Relaxed crystal structures

Ba4BiS2 (Cmcm), relaxed in r2SCAN:
{"group": "Cmcm", "cell": {"a": 4.762, "b": 15.072, "c": 15.468}, "sites": [["Ba", "4a", 0, 0, 0], ["Ba", "4c", 0, 0.4413, 0.25], ["Ba", "8f", 0, 0.2673, 0.6193], ["Bi", "4c", 0, 0.1147, 0.25], ["S", "8f", 0, 0.3676, 0.0559]]}

Dy4GaS2 (Cmcm), relaxed in r2SCAN:
{"group": "Cmcm", "cell": {"a": 3.884, "b": 12.887, "c": 13.299}, "sites": [["Dy", "4a", 0, 0, 0], ["Dy", "4c", 0, 0.4385, 0.25], ["Dy", "8f", 0, 0.2716, 0.621], ["Ga", "4c", 0, 0.1083, 0.25], ["S", "8f", 0, 0.364, 0.0597]]}

Y4ZnS2 (Cmcm), relaxed in r2SCAN:
{"group": "Cmcm", "cell": {"a": 3.924, "b": 12.783, "c": 13.494}, "sites": [["Y", "4a", 0, 0, 0], ["Y", "4c", 0, 0.4406, 0.25], ["Y", "8f", 0, 0.2708, 0.6208], ["Zn", "4c", 0, 0.1133, 0.25], ["S", "8f", 0, 0.3643, 0.0594]]}

Y4AsS2 (Cmcm), relaxed in r2SCAN:
{"group": "Cmcm", "cell": {"a": 3.927, "b": 12.743, "c": 13.154}, "sites": [["Y", "4a", 0, 0, 0], ["Y", "4c", 0, 0.4443, 0.25], ["Y", "8f", 0, 0.2729, 0.6205], ["As", "4c", 0, 0.1087, 0.25], ["S", "8f", 0, 0.3645, 0.0619]]}

Y4BiS2 (Cmcm), relaxed in r2SCAN:
{"group": "Cmcm", "cell": {"a": 4.085, "b": 12.948, "c": 13.367}, "sites": [["Y", "4a", 0, 0, 0], ["Y", "4c", 0, 0.4302, 0.25], ["Y", "8f", 0, 0.2629, 0.6135], ["Bi", "4c", 0, 0.1106, 0.25], ["S", "8f", 0, 0.3683, 0.0589]]}
